Relaxed structures from a DFT study of SiI3OC(CH3)(CHC(CH3)(O)) adsorbed on Si-terminated CoSi2(111)

They can include metastable forms and reference structures, such as a clean host or a free molecule. Learned potentials proposed many of the starting structures, and made any amorphous part.

A slab (C5Co48H7I3O2Si97), relaxed in rev-vdW-DF2 with the first 72 atoms held:
162
Lattice="13.1029 0 0 -6.5515 11.3475 0 0 0 30" pbc="T T F"
Si 4.368 0 6
Si 10.919 0 6
Si 1.092 1.891 6
Si 7.643 1.891 6
Si -2.184 3.783 6
Si 4.368 3.783 6
Si 1.092 5.674 6
Si 7.643 5.674 6
Si -2.184 7.565 6
Si 4.368 7.565 6
Si -5.46 9.456 6
Si 1.092 9.456 6
Co 2.184 0 6.772
Co 8.735 0 6.772
Co -1.092 1.891 6.772
Co 5.46 1.891 6.772
Co 2.184 3.783 6.772
Co 8.735 3.783 6.772
Co -1.092 5.674 6.772
Co 5.459 5.674 6.772
Co -4.368 7.565 6.772
Co 2.184 7.565 6.772
Co -1.092 9.456 6.772
Co 5.459 9.456 6.772
Si 0 0 7.544
Si 6.551 0 7.544
Si 3.276 1.891 7.544
Si 9.827 1.891 7.544
Si 0 3.783 7.544
Si 6.551 3.783 7.544
Si -3.276 5.674 7.544
Si 3.276 5.674 7.544
Si 0 7.565 7.544
Si 6.551 7.565 7.544
Si -3.276 9.456 7.544
Si 3.276 9.456 7.544
Si 2.184 0 9.088
Si 8.735 0 9.088
Si -1.092 1.891 9.088
Si 5.46 1.891 9.088
Si 2.184 3.783 9.088
Si 8.735 3.783 9.088
Si -1.092 5.674 9.088
Si 5.459 5.674 9.088
Si -4.368 7.565 9.088
Si 2.184 7.565 9.088
Si -1.092 9.456 9.088
Si 5.459 9.456 9.088
Co 0 0 9.861
Co 6.551 0 9.861
Co 3.276 1.891 9.861
Co 9.827 1.891 9.861
Co 0 3.783 9.861
Co 6.551 3.783 9.861
Co -3.276 5.674 9.861
Co 3.276 5.674 9.861
Co 0 7.565 9.861
Co 6.551 7.565 9.861
Co -3.276 9.456 9.861
Co 3.276 9.456 9.861
Si 4.368 0 10.633
Si 10.919 0 10.633
Si 1.092 1.891 10.633
Si 7.643 1.891 10.633
Si -2.184 3.783 10.633
Si 4.368 3.783 10.633
Si 1.092 5.674 10.633
Si 7.643 5.674 10.633
Si -2.184 7.565 10.633
Si 4.368 7.565 10.633
Si -5.46 9.456 10.633
Si 1.092 9.456 10.633
Si 0.011 0.021 12.189
Si 6.546 0.009 12.179
Si 3.275 1.899 12.178
Si 9.819 1.89 12.181
Si 0.009 3.779 12.187
Si 6.522 3.782 12.188
Si 3.278 5.667 12.171
Si 9.827 5.666 12.181
Si 0.015 7.541 12.192
Si 6.551 7.555 12.177
Si -3.276 9.446 12.182
Si 3.279 9.467 12.179
Co 4.366 0 12.927
Co 10.926 0.009 12.941
Co 7.63 1.897 12.931
Co 10.92 3.772 12.927
Co 7.642 5.667 12.929
Co -2.177 7.556 12.938
Co 4.371 7.567 12.924
Co 7.636 9.444 12.927
Co 1.088 9.469 12.921
Co 1.111 1.918 12.992
Co 4.337 3.784 12.985
Co 1.117 5.639 12.992
Si 8.733 0.011 13.711
Si -1.086 1.897 13.722
Si 5.444 1.891 13.712
Si 8.728 3.779 13.707
Si -1.089 5.659 13.69
Si 5.454 5.677 13.696
Si 2.188 7.572 13.657
Si 8.735 7.552 13.712
Si -1.091 9.448 13.694
Si 5.459 9.465 13.703
Si -4.365 11.341 13.664
Si 2.193 3.777 13.853
Si 7.628 1.9 15.245
Si 10.898 3.772 15.233
Si 7.637 5.665 15.241
Si 4.37 7.593 15.227
Si 7.623 9.402 15.234
Si 1.076 9.508 15.231
Si -2.177 11.316 15.233
Si 10.906 0.013 15.251
Si 1.132 1.903 15.327
Si 4.345 3.798 15.311
Si 1.143 5.649 15.333
Si -2.191 7.554 15.254
Co 2.163 7.626 15.914
Co -4.387 11.277 15.924
Co 8.723 0.03 16.022
Co -1.086 1.891 16.026
Co 5.434 1.881 16.002
Co 8.729 3.777 16.012
Co -1.082 5.66 15.971
Co 5.451 5.693 15.977
Co 8.735 7.536 16.026
Co -1.096 9.449 15.998
Co 5.447 9.459 16.012
Co 2.226 3.762 16.315
Si -0.052 3.782 16.648
Si 0 7.574 16.625
Si 3.288 1.702 16.746
Si 9.831 1.903 16.719
Si 6.546 3.784 16.663
Si 9.835 5.652 16.687
Si 3.293 5.858 16.748
Si 6.546 7.57 16.69
Si -3.279 9.434 16.68
Si 3.265 9.481 16.662
Si -0.016 11.346 16.705
Si 6.547 11.33 16.653
H 4.158 3.774 18.197
O 2.85 1.732 18.426
C 3.109 4.059 18.355
C 2.3 2.959 18.674
C 3.034 5.522 18.68
O 1.719 5.904 19.109
H 0.399 2.13 19.209
H 5.119 5.7 19.182
C 1.098 2.904 19.556
H 0.586 3.868 19.633
C 4.146 5.997 19.599
H 4.143 7.095 19.68
I -1.333 6.717 20
I 1.782 9.235 19.979
Si 1.102 6.883 20.262
H 1.447 2.608 20.562
H 4.046 5.559 20.604
I 1.68 6.113 22.536

A slab (C5Co48H7I3O2Si97), relaxed in rev-vdW-DF2 with the first 72 atoms held:
162
Lattice="13.1029 0 0 -6.5515 11.3475 0 0 0 30" pbc="T T F"
Si 4.368 0 6
Si 10.919 0 6
Si 1.092 1.891 6
Si 7.643 1.891 6
Si -2.184 3.783 6
Si 4.368 3.783 6
Si 1.092 5.674 6
Si 7.643 5.674 6
Si -2.184 7.565 6
Si 4.368 7.565 6
Si -5.46 9.456 6
Si 1.092 9.456 6
Co 2.184 0 6.772
Co 8.735 0 6.772
Co -1.092 1.891 6.772
Co 5.46 1.891 6.772
Co 2.184 3.783 6.772
Co 8.735 3.783 6.772
Co -1.092 5.674 6.772
Co 5.459 5.674 6.772
Co -4.368 7.565 6.772
Co 2.184 7.565 6.772
Co -1.092 9.456 6.772
Co 5.459 9.456 6.772
Si 0 0 7.544
Si 6.551 0 7.544
Si 3.276 1.891 7.544
Si 9.827 1.891 7.544
Si 0 3.783 7.544
Si 6.551 3.783 7.544
Si -3.276 5.674 7.544
Si 3.276 5.674 7.544
Si 0 7.565 7.544
Si 6.551 7.565 7.544
Si -3.276 9.456 7.544
Si 3.276 9.456 7.544
Si 2.184 0 9.088
Si 8.735 0 9.088
Si -1.092 1.891 9.088
Si 5.46 1.891 9.088
Si 2.184 3.783 9.088
Si 8.735 3.783 9.088
Si -1.092 5.674 9.088
Si 5.459 5.674 9.088
Si -4.368 7.565 9.088
Si 2.184 7.565 9.088
Si -1.092 9.456 9.088
Si 5.459 9.456 9.088
Co 0 0 9.861
Co 6.551 0 9.861
Co 3.276 1.891 9.861
Co 9.827 1.891 9.861
Co 0 3.783 9.861
Co 6.551 3.783 9.861
Co -3.276 5.674 9.861
Co 3.276 5.674 9.861
Co 0 7.565 9.861
Co 6.551 7.565 9.861
Co -3.276 9.456 9.861
Co 3.276 9.456 9.861
Si 4.368 0 10.633
Si 10.919 0 10.633
Si 1.092 1.891 10.633
Si 7.643 1.891 10.633
Si -2.184 3.783 10.633
Si 4.368 3.783 10.633
Si 1.092 5.674 10.633
Si 7.643 5.674 10.633
Si -2.184 7.565 10.633
Si 4.368 7.565 10.633
Si -5.46 9.456 10.633
Si 1.092 9.456 10.633
Si 6.55 0.006 12.182
Si 3.274 1.883 12.178
Si 9.842 1.914 12.19
Si -0.01 3.786 12.173
Si 6.556 3.778 12.178
Si -3.271 5.671 12.186
Si 3.241 5.67 12.189
Si -0.009 7.555 12.181
Si 6.55 7.565 12.179
Si -3.268 9.435 12.191
Si 3.272 9.459 12.178
Si 6.545 11.342 12.18
Co 10.914 -0.001 12.93
Co 1.084 1.885 12.925
Co 7.651 1.894 12.933
Co 4.371 3.777 12.92
Co 7.641 5.67 12.916
Co 4.363 7.563 12.927
Co 1.084 9.46 12.928
Co 7.641 9.456 12.934
Co -2.186 11.343 12.934
Co -2.171 3.812 12.989
Co 1.043 5.669 13.027
Co -2.174 7.538 12.984
Si 8.737 0.007 13.707
Si -1.09 1.892 13.696
Si 5.464 1.886 13.711
Si 2.184 3.77 13.65
Si 8.733 3.787 13.721
Si 5.449 5.673 13.686
Si 2.176 7.573 13.66
Si 8.73 7.558 13.699
Si -1.088 9.448 13.701
Si 5.454 9.459 13.715
Si -4.365 11.34 13.703
Si -1.112 5.676 13.867
Si 4.38 0.005 15.245
Si 10.922 0.004 15.241
Si 1.105 1.867 15.231
Si 7.644 1.886 15.245
Si 4.409 3.765 15.227
Si 7.606 5.673 15.207
Si 4.386 7.577 15.238
Si 1.102 9.49 15.24
Si 7.624 9.474 15.244
Si -2.179 3.796 15.321
Si -2.176 7.553 15.324
Si 1.005 5.672 15.384
Co 2.226 3.772 15.898
Co 2.19 7.576 15.918
Co 2.191 0.002 16.01
Co 8.743 0.012 16.013
Co -1.085 1.892 15.98
Co 5.478 1.881 16.025
Co 8.712 3.772 16.023
Co 5.462 5.673 15.99
Co 8.7 7.582 15.986
Co -1.081 9.45 15.988
Co 5.454 9.46 16.032
Co -1.198 5.688 16.348
Si 3.287 5.679 16.58
Si 9.652 5.682 16.633
Si -3.279 9.467 16.64
Si 0.002 0.008 16.689
Si 3.291 1.896 16.665
Si 9.834 1.888 16.687
Si 0.095 3.701 16.712
Si 6.536 3.791 16.718
Si 6.537 7.559 16.707
Si 3.268 9.46 16.672
Si 0.009 11.333 16.707
Si 0.086 7.639 16.781
C -1.009 5.068 18.491
O 0.044 7.29 18.46
C 0.17 4.138 18.614
C -1.07 6.471 18.557
H -1.951 4.574 18.758
H -2.489 8.093 18.752
O 1.375 4.843 18.938
H -0.996 2.42 19.208
C -2.212 7.15 19.248
H -3.101 6.513 19.344
H 0.756 2.232 19.442
C -0.08 2.943 19.52
I 3.535 7.191 19.875
Si 2.16 5.206 20.321
H -1.847 7.409 20.258
H -0.195 3.251 20.572
I 3.647 3.328 20.886
I 0.632 5.723 22.19

A slab (C5Co48H7I3O2Si97), relaxed in rev-vdW-DF2 with the first 72 atoms held:
162
Lattice="13.1029 0 0 -6.5515 11.3475 0 0 0 30" pbc="T T F"
Si 4.368 0 6
Si 10.919 0 6
Si 1.092 1.891 6
Si 7.643 1.891 6
Si -2.184 3.783 6
Si 4.368 3.783 6
Si 1.092 5.674 6
Si 7.643 5.674 6
Si -2.184 7.565 6
Si 4.368 7.565 6
Si -5.46 9.456 6
Si 1.092 9.456 6
Co 2.184 0 6.772
Co 8.735 0 6.772
Co -1.092 1.891 6.772
Co 5.46 1.891 6.772
Co 2.184 3.783 6.772
Co 8.735 3.783 6.772
Co -1.092 5.674 6.772
Co 5.459 5.674 6.772
Co -4.368 7.565 6.772
Co 2.184 7.565 6.772
Co -1.092 9.456 6.772
Co 5.459 9.456 6.772
Si 0 0 7.544
Si 6.551 0 7.544
Si 3.276 1.891 7.544
Si 9.827 1.891 7.544
Si 0 3.783 7.544
Si 6.551 3.783 7.544
Si -3.276 5.674 7.544
Si 3.276 5.674 7.544
Si 0 7.565 7.544
Si 6.551 7.565 7.544
Si -3.276 9.456 7.544
Si 3.276 9.456 7.544
Si 2.184 0 9.088
Si 8.735 0 9.088
Si -1.092 1.891 9.088
Si 5.46 1.891 9.088
Si 2.184 3.783 9.088
Si 8.735 3.783 9.088
Si -1.092 5.674 9.088
Si 5.459 5.674 9.088
Si -4.368 7.565 9.088
Si 2.184 7.565 9.088
Si -1.092 9.456 9.088
Si 5.459 9.456 9.088
Co 0 0 9.861
Co 6.551 0 9.861
Co 3.276 1.891 9.861
Co 9.827 1.891 9.861
Co 0 3.783 9.861
Co 6.551 3.783 9.861
Co -3.276 5.674 9.861
Co 3.276 5.674 9.861
Co 0 7.565 9.861
Co 6.551 7.565 9.861
Co -3.276 9.456 9.861
Co 3.276 9.456 9.861
Si 4.368 0 10.633
Si 10.919 0 10.633
Si 1.092 1.891 10.633
Si 7.643 1.891 10.633
Si -2.184 3.783 10.633
Si 4.368 3.783 10.633
Si 1.092 5.674 10.633
Si 7.643 5.674 10.633
Si -2.184 7.565 10.633
Si 4.368 7.565 10.633
Si -5.46 9.456 10.633
Si 1.092 9.456 10.633
Si 3.285 1.868 12.189
Si 9.823 1.882 12.177
Si -0.003 3.773 12.182
Si 6.553 3.792 12.18
Si -3.26 5.699 12.191
Si 3.27 5.682 12.179
Si -0.005 7.569 12.174
Si 6.55 7.567 12.181
Si -3.27 9.452 12.186
Si 3.247 9.453 12.188
Si -0.006 11.336 12.177
Si 6.55 11.342 12.181
Co 1.095 1.883 12.938
Co 7.639 1.891 12.927
Co 4.362 3.791 12.918
Co 10.911 3.772 12.921
Co 1.085 5.673 12.929
Co 7.654 5.682 12.936
Co 4.364 7.569 12.932
Co 7.644 9.453 12.93
Co 4.365 11.341 12.93
Co -2.163 7.598 12.999
Co 1.057 9.451 12.992
Co -2.174 11.315 12.982
Si 8.726 0 13.678
Si 5.459 1.892 13.667
Si 12.009 1.884 13.711
Si 2.184 3.776 13.688
Si 8.735 3.789 13.699
Si -1.094 5.667 13.68
Si 5.461 5.68 13.704
Si -4.364 7.574 13.721
Si 2.176 7.559 13.694
Si 5.454 9.454 13.709
Si -4.37 11.336 13.716
Si -1.086 9.463 13.854
Si 7.644 1.916 15.237
Si 10.905 3.747 15.228
Si 4.356 3.821 15.223
Si 1.093 5.647 15.237
Si 7.642 5.681 15.248
Si 4.37 7.566 15.247
Si 7.622 9.456 15.235
Si 4.379 11.341 15.24
Si 1.083 1.884 15.251
Si -2.139 7.592 15.338
Si 1.074 9.444 15.333
Si -2.174 11.34 15.312
Co 8.742 0.005 15.943
Co 5.439 1.943 15.932
Co -1.108 5.625 15.949
Co 2.175 0.002 16.015
Co 12.006 1.873 16.023
Co 2.181 3.774 15.985
Co 8.729 3.784 16.005
Co 5.467 5.686 16.009
Co 2.179 7.542 15.974
Co -4.36 7.566 16.018
Co 5.458 9.451 16.017
Co -1.052 9.488 16.294
Si 9.824 5.655 16.648
Si 6.564 0.161 16.704
Si 3.282 1.901 16.66
Si 9.82 1.893 16.685
Si -0.01 3.768 16.661
Si 6.547 3.79 16.683
Si 3.281 5.666 16.669
Si 6.557 7.57 16.71
Si -3.371 9.466 16.67
Si 3.276 9.451 16.654
Si 6.549 11.336 16.713
Si 0.034 7.412 16.776
H -1.418 9.549 18.116
O 6.737 0.203 18.424
C -0.361 9.276 18.443
C -0.184 7.807 18.706
H -2.307 7.431 18.84
C 0.331 10.342 18.99
H -1.306 6.08 19.413
C -1.386 7.176 19.386
O 1.045 7.562 19.403
H 2.297 10.102 19.774
I 1.102 4.168 20.087
C 1.28 10.338 20.137
I 4.094 6.863 20.265
H -1.483 7.565 20.414
Si 1.675 6.532 20.486
H 7.86 0.001 20.566
H 1.015 9.608 20.909
I 0.943 7.097 22.776
